Relaxed structures from a DFT study of the aqueous cleavage of the Si-Si bond of SiH2(OH)-Si(OH)3 (a cluster model of silicon) by OH⁻; 3 further explicit waters

They can include metastable forms and fragments. Learned potentials proposed many of the starting structures.

The reactants' complex (13 H, 8 O and 2 Si atoms, charge -1, singlet), relaxed in B3LYP-D4 in a continuum of water:
23
pbc="F F F"
O 1.277 1.497 -2.011
Si 0.996 -0.104 -2.387
Si -0.631 -1.111 -1.002
O -1.312 -2.383 -1.856
O -0.046 -1.527 0.423
O -1.946 -0.09 -0.926
O 2.135 -0.407 1.331
O -1.182 -0.615 2.597
O 1.176 2.072 0.618
O -1.525 1.66 1.194
H 1.243 1.745 -1.046
H 2.287 -0.863 -2.346
H 0.583 -0.097 -3.82
H -0.753 -3.167 -1.964
H -1.997 -1.111 2.763
H 1.328 -0.884 0.95
H 2.875 -0.66 0.76
H -0.778 -1.03 1.767
H -1.497 0.907 1.844
H 0.224 2.011 0.856
H 1.569 1.225 0.946
H -1.883 0.619 -0.246
H -2.145 2.312 1.555

The products' complex (13 H, 8 O and 2 Si atoms, charge -1, singlet), relaxed in B3LYP-D4 in a continuum of water:
23
pbc="F F F"
O -1.807 0.561 -0.216
Si -1.063 2.012 -0.379
Si 0.44 -2.082 0.673
O -0.408 -1.495 -0.552
O -0.082 -1.51 2.142
O 2.062 -1.742 0.588
O 0.343 2.126 0.474
O 2.403 0.744 -0.629
O -2.614 -0.399 2.198
O 0.973 -0.472 -2.549
H -2.677 0.309 2.857
H -0.777 2.274 -1.814
H -1.973 3.037 0.176
H -1.232 -0.306 -0.375
H -1 -1.153 2.206
H 2.302 -0.851 0.247
H 1.983 0.394 -1.462
H 1.143 1.674 0.101
H 3.232 1.171 -0.892
H -2.436 0.061 1.34
H 0.41 -3.566 0.735
H 0.408 -0.899 -1.83
H 0.371 0.112 -3.035

An intermediate (13 H, 8 O and 2 Si atoms, charge -1, singlet), relaxed in B3LYP-D4 in a continuum of water:
23
pbc="F F F"
O -0.245 -0.868 2.416
Si 0.42 -0.995 0.714
Si -0.878 0.847 -0.015
O 0.107 2.093 -0.508
O -1.934 0.438 -1.226
O -1.893 1.515 1.103
O 1.094 -1.098 -1.094
O -0.698 -1.209 -3.026
O 2.208 1.128 -1.981
O -0.658 1.467 3.554
H 0.111 -1.549 3.007
H -0.056 -2.405 0.57
H 1.831 -0.819 1.178
H 0.88 1.853 -1.075
H -1.582 -0.145 -1.943
H -1.526 1.632 2.012
H 0.024 -1.274 -2.33
H -0.454 0.536 3.236
H -1.103 -2.088 -3.059
H 1.857 0.228 -1.707
H 1.73 -1.825 -1.176
H -1.283 1.357 4.287
H 2.05 1.183 -2.935

An intermediate (13 H, 8 O and 2 Si atoms, charge -1, singlet), relaxed in B3LYP-D4 in a continuum of water:
23
pbc="F F F"
O 1.933 -1.721 -0.987
Si 2.647 -0.293 -0.591
Si -0.795 1.841 -0.288
O -1.027 1.144 -1.868
O -1.367 3.447 -0.511
O -2.201 1.311 0.535
O 1.907 0.464 0.674
O 0.649 -1.192 2.48
O -1.681 -1.443 1.091
O -0.691 -1.575 -1.509
H 0.958 -1.698 -1.214
H 2.645 0.624 -1.759
H 4.028 -0.628 -0.183
H -1.897 1.312 -2.272
H -0.682 4.058 -0.819
H -2.134 0.37 0.798
H 1.067 1.034 0.407
H 0.545 -0.71 3.314
H 1.149 -0.577 1.888
H -0.869 -1.4 1.66
H -2.265 -2.093 1.509
H -1.094 -1.652 -0.614
H -0.826 -0.623 -1.74
